Relaxed structures: Fm-3m Li2S(110) on Aem2 Bi2TeO5(100)

4 cells of Li2S(110) on 2 of Bi2TeO5(100), with [001] along [001]; the film is strained by +2.7% and −2.9% in the plane and +0.3% along its normal. The learned potential PET-MAD placed the film on the substrate, for up to three pairs of terminations. DFT then relaxed up to 6 Å on each side of the interface, with the rest of the substrate held and the rest of the film rigid, and the same atoms of each slab alone.

The interface (32 Bi, 72 Li, 80 O, 36 S and 16 Te atoms), relaxed in r2SCAN+rVV10:
236
Lattice="5.4944 0 0 0 16.4394 0 0 0 53.76" pbc="T T F"
O 1.599 2.393 7.082
O 1.614 5.812 7.084
O 4.346 10.613 7.082
O 4.361 14.032 7.084
Bi 0.242 4.11 7.665
Bi 2.99 12.329 7.665
Te 2.973 1.324 7.779
Te 2.977 6.899 7.777
Te 0.226 9.543 7.779
Te 0.23 15.119 7.777
O 4.063 2.601 8.62
O 4.079 5.635 8.623
O 1.316 10.82 8.62
O 1.332 13.855 8.623
O 2.122 0.672 9.31
O 2.12 7.555 9.304
O 4.869 8.892 9.31
O 4.867 15.774 9.304
O 0.898 4.103 9.603
O 3.645 12.323 9.603
Bi 2.832 4.109 10.642
Bi 0.085 12.329 10.642
Bi 0.23 1.394 10.767
Bi 0.229 6.827 10.768
Bi 2.977 9.614 10.767
Bi 2.976 15.047 10.768
O 1.771 2.643 11.819
O 1.771 5.577 11.819
O 4.518 10.863 11.819
O 4.518 13.796 11.819
O 1.351 0 12.028
O 4.098 0 12.028
O 1.351 8.22 12.028
O 4.098 8.22 12.028
O 4.518 2.643 12.238
O 4.518 5.577 12.238
O 1.771 10.863 12.238
O 1.771 13.796 12.238
Bi 2.979 1.397 13.291
Bi 2.979 6.823 13.291
Bi 0.232 9.617 13.291
Bi 0.232 15.043 13.291
Bi 0.078 4.11 13.417
Bi 2.825 12.329 13.417
O 3.633 4.11 14.438
O 0.886 12.329 14.438
O 4.872 0.735 14.76
O 4.872 7.485 14.76
O 2.125 8.954 14.76
O 2.125 15.705 14.76
O 1.323 2.611 15.44
O 1.323 5.608 15.44
O 4.07 10.831 15.44
O 4.07 13.828 15.44
Te 0.278 1.31 16.284
Te 0.278 6.91 16.284
Te 3.025 9.53 16.284
Te 3.025 15.129 16.284
Bi 2.903 4.11 16.367
Bi 0.156 12.329 16.367
O 4.426 2.386 17.032
O 4.426 5.833 17.032
O 1.679 10.606 17.032
O 1.679 14.053 17.032
O 1.679 2.386 18.546
O 1.679 5.833 18.546
O 4.426 10.606 18.546
O 4.426 14.053 18.546
Bi 0.156 4.11 19.212
Bi 2.903 12.329 19.212
Te 3.025 1.31 19.294
Te 3.025 6.91 19.294
Te 0.278 9.53 19.294
Te 0.278 15.129 19.294
O 4.07 2.611 20.138
O 4.07 5.608 20.138
O 1.323 10.831 20.138
O 1.323 13.828 20.138
O 2.125 0.735 20.818
O 2.125 7.485 20.818
O 4.872 8.954 20.818
O 4.872 15.705 20.818
O 0.886 4.11 21.14
O 3.633 12.329 21.14
Bi 2.825 4.11 22.161
Bi 0.078 12.329 22.161
Bi 0.232 1.397 22.287
Bi 0.232 6.823 22.287
Bi 2.979 9.617 22.287
Bi 2.979 15.043 22.287
O 1.771 2.643 23.34
O 1.771 5.577 23.34
O 4.518 10.863 23.34
O 4.518 13.796 23.34
O 1.351 0 23.55
O 4.098 0 23.55
O 1.351 8.22 23.55
O 4.098 8.22 23.55
O 1.755 10.908 23.686
O 1.795 13.784 23.71
O 4.459 2.647 23.761
O 4.49 5.593 23.761
Bi 2.961 1.349 24.759
Bi 2.998 6.797 24.77
Bi 0.237 9.681 24.785
Bi 0.263 14.923 24.822
Bi 0.031 4.093 24.983
Bi 2.723 12.295 24.994
O 0.755 12.496 25.791
O 3.562 4.244 25.955
O 4.991 0.753 26.107
O 4.983 7.589 26.142
O 2.352 10.031 26.296
O 2.17 15.288 26.406
O 1.148 2.778 27.001
O 1.07 5.486 27.002
O 4.334 13.775 27.303
O 4.774 10.606 27.532
Te 0.162 1.347 27.742
Te 0.143 6.938 27.768
Bi 2.824 4.163 27.874
Te 3.229 9.572 27.885
Te 3.287 15.244 27.892
Bi 0.458 12.408 27.956
O 4.074 2.207 28.326
O 4.01 6.18 28.346
O 2.399 10.677 29.138
O 2.295 14.334 29.176
Li 3.957 2.154 30.346
Li 3.917 6.317 30.357
S 5.414 4.256 30.639
Li 1.122 10.406 30.576
Li 1.089 14.562 30.627
S 5.211 0.088 30.721
S 5.198 8.431 30.651
Li 3.748 10.61 30.651
S 5.208 12.498 30.721
Li 3.711 14.388 30.699
Li 0.876 2.152 31.094
Li 0.857 6.368 31.088
S 2.581 2.193 32.625
Li 3.982 4.257 32.585
S 2.574 6.335 32.611
Li 3.875 8.408 32.639
Li 1.14 0.059 32.71
Li 3.876 0.12 32.678
Li 1.252 4.261 32.705
Li 1.134 8.473 32.68
S 2.488 10.451 32.693
Li 1.125 12.481 32.684
S 2.485 14.511 32.726
Li 3.849 12.482 32.754
S 5.272 0.155 34.701
Li 1.164 2.196 34.676
Li 3.922 2.213 34.679
S 5.295 4.265 34.669
Li 1.163 6.333 34.671
Li 3.919 6.316 34.671
S 5.271 8.371 34.681
Li 1.134 10.44 34.708
Li 3.895 10.419 34.692
S 5.26 12.478 34.709
Li 1.129 14.521 34.72
Li 3.897 14.541 34.703
Li 1.157 0.153 36.701
Li 3.9 0.152 36.701
S 2.529 2.208 36.7
Li 1.157 4.263 36.701
Li 3.9 4.262 36.701
S 2.529 6.317 36.7
Li 1.157 8.372 36.701
Li 3.9 8.372 36.701
S 2.529 10.427 36.7
Li 1.157 12.482 36.701
Li 3.9 12.482 36.701
S 2.529 14.537 36.7
S 5.276 0.153 38.707
Li 1.153 2.207 38.707
Li 3.905 2.208 38.707
S 5.276 4.262 38.707
Li 1.153 6.317 38.707
Li 3.905 6.318 38.707
S 5.276 8.372 38.707
Li 1.153 10.427 38.707
Li 3.905 10.427 38.707
S 5.276 12.482 38.707
Li 1.153 14.537 38.707
Li 3.905 14.537 38.707
Li 1.157 0.153 40.714
Li 3.9 0.152 40.713
S 2.529 2.208 40.713
Li 1.157 4.263 40.714
Li 3.9 4.262 40.713
S 2.529 6.317 40.713
Li 1.157 8.372 40.714
Li 3.9 8.372 40.713
S 2.529 10.427 40.713
Li 1.157 12.482 40.714
Li 3.9 12.482 40.713
S 2.529 14.537 40.713
S 5.275 0.153 42.695
Li 1.144 2.208 42.708
Li 3.911 2.207 42.708
S 5.275 4.263 42.695
Li 1.144 6.318 42.708
Li 3.911 6.317 42.708
S 5.275 8.373 42.695
Li 1.144 10.428 42.708
Li 3.911 10.427 42.708
S 5.275 12.482 42.695
Li 1.144 14.538 42.708
Li 3.911 14.537 42.708
Li 1.138 0.152 44.709
Li 3.907 0.152 44.705
S 2.525 2.208 44.731
Li 1.138 4.262 44.709
Li 3.907 4.262 44.705
S 2.525 6.317 44.731
Li 1.138 8.372 44.709
Li 3.907 8.372 44.705
S 2.525 10.427 44.731
Li 1.138 12.482 44.709
Li 3.907 12.482 44.705
S 2.525 14.537 44.731
Li 1.008 2.208 46.602
Li 4.039 2.21 46.602
Li 1.008 6.318 46.602
Li 4.039 6.319 46.602
Li 1.008 10.428 46.602
Li 4.039 10.429 46.602
Li 1.008 14.538 46.602
Li 4.039 14.539 46.602
S 5.271 0.152 46.693
S 5.271 4.262 46.693
S 5.271 8.372 46.693
S 5.271 12.482 46.693

The strained slab of Fm-3m Li2S(110) alone (72 Li and 36 S atoms), relaxed in r2SCAN+rVV10:
108
Lattice="5.4944 0 0 0 16.4394 0 0 0 30.24" pbc="T T F"
S 5.284 0.152 7.135
S 5.285 4.261 7.134
S 5.284 8.371 7.135
S 5.283 12.48 7.135
Li 1.021 2.206 7.227
Li 4.051 2.21 7.223
Li 1.021 6.317 7.226
Li 4.051 6.319 7.224
Li 1.021 10.428 7.222
Li 4.051 10.426 7.227
Li 1.021 14.534 7.224
Li 4.051 14.54 7.228
Li 1.156 0.15 9.117
Li 3.919 0.153 9.12
S 2.538 2.207 9.095
Li 1.154 4.261 9.118
Li 3.92 4.261 9.12
S 2.538 6.317 9.095
Li 1.156 8.371 9.117
Li 3.918 8.37 9.121
S 2.538 10.426 9.095
Li 1.155 12.48 9.119
Li 3.915 12.481 9.118
S 2.538 14.536 9.095
S 5.287 0.152 11.132
Li 1.154 2.205 11.119
Li 3.923 2.207 11.12
S 5.287 4.262 11.132
Li 1.154 6.316 11.119
Li 3.923 6.317 11.12
S 5.287 8.371 11.132
Li 1.154 10.426 11.119
Li 3.923 10.427 11.119
S 5.287 12.481 11.132
Li 1.154 14.535 11.12
Li 3.923 14.536 11.118
Li 1.169 0.151 13.113
Li 3.911 0.151 13.113
S 2.54 2.206 13.113
Li 1.169 4.261 13.113
Li 3.911 4.261 13.113
S 2.54 6.316 13.113
Li 1.169 8.371 13.113
Li 3.911 8.371 13.113
S 2.54 10.426 13.113
Li 1.169 12.481 13.113
Li 3.911 12.481 13.113
S 2.54 14.536 13.113
S 5.288 0.151 15.119
Li 1.164 2.206 15.12
Li 3.916 2.206 15.12
S 5.288 4.261 15.119
Li 1.164 6.316 15.12
Li 3.916 6.316 15.12
S 5.288 8.371 15.119
Li 1.164 10.426 15.12
Li 3.916 10.426 15.12
S 5.288 12.481 15.119
Li 1.164 14.536 15.12
Li 3.916 14.536 15.12
Li 1.169 0.151 17.126
Li 3.911 0.151 17.126
S 2.54 2.206 17.125
Li 1.169 4.261 17.126
Li 3.911 4.261 17.126
S 2.54 6.316 17.125
Li 1.169 8.371 17.126
Li 3.911 8.371 17.126
S 2.54 10.426 17.125
Li 1.169 12.481 17.126
Li 3.911 12.481 17.126
S 2.54 14.536 17.125
S 5.286 0.152 19.107
Li 1.155 2.207 19.12
Li 3.923 2.206 19.12
S 5.286 4.261 19.107
Li 1.155 6.317 19.12
Li 3.923 6.316 19.12
S 5.286 8.371 19.107
Li 1.155 10.427 19.12
Li 3.923 10.426 19.12
S 5.286 12.481 19.107
Li 1.155 14.537 19.12
Li 3.923 14.536 19.12
Li 1.149 0.151 21.121
Li 3.919 0.151 21.117
S 2.537 2.206 21.143
Li 1.149 4.261 21.121
Li 3.919 4.261 21.117
S 2.537 6.316 21.143
Li 1.149 8.371 21.121
Li 3.919 8.371 21.117
S 2.537 10.426 21.143
Li 1.149 12.481 21.121
Li 3.919 12.48 21.117
S 2.537 14.536 21.143
Li 1.019 2.207 23.014
Li 4.051 2.208 23.014
Li 1.019 6.317 23.014
Li 4.051 6.318 23.014
Li 1.019 10.427 23.014
Li 4.051 10.428 23.014
Li 1.019 14.537 23.014
Li 4.051 14.538 23.014
S 5.283 0.151 23.106
S 5.283 4.261 23.106
S 5.283 8.371 23.106
S 5.283 12.481 23.106
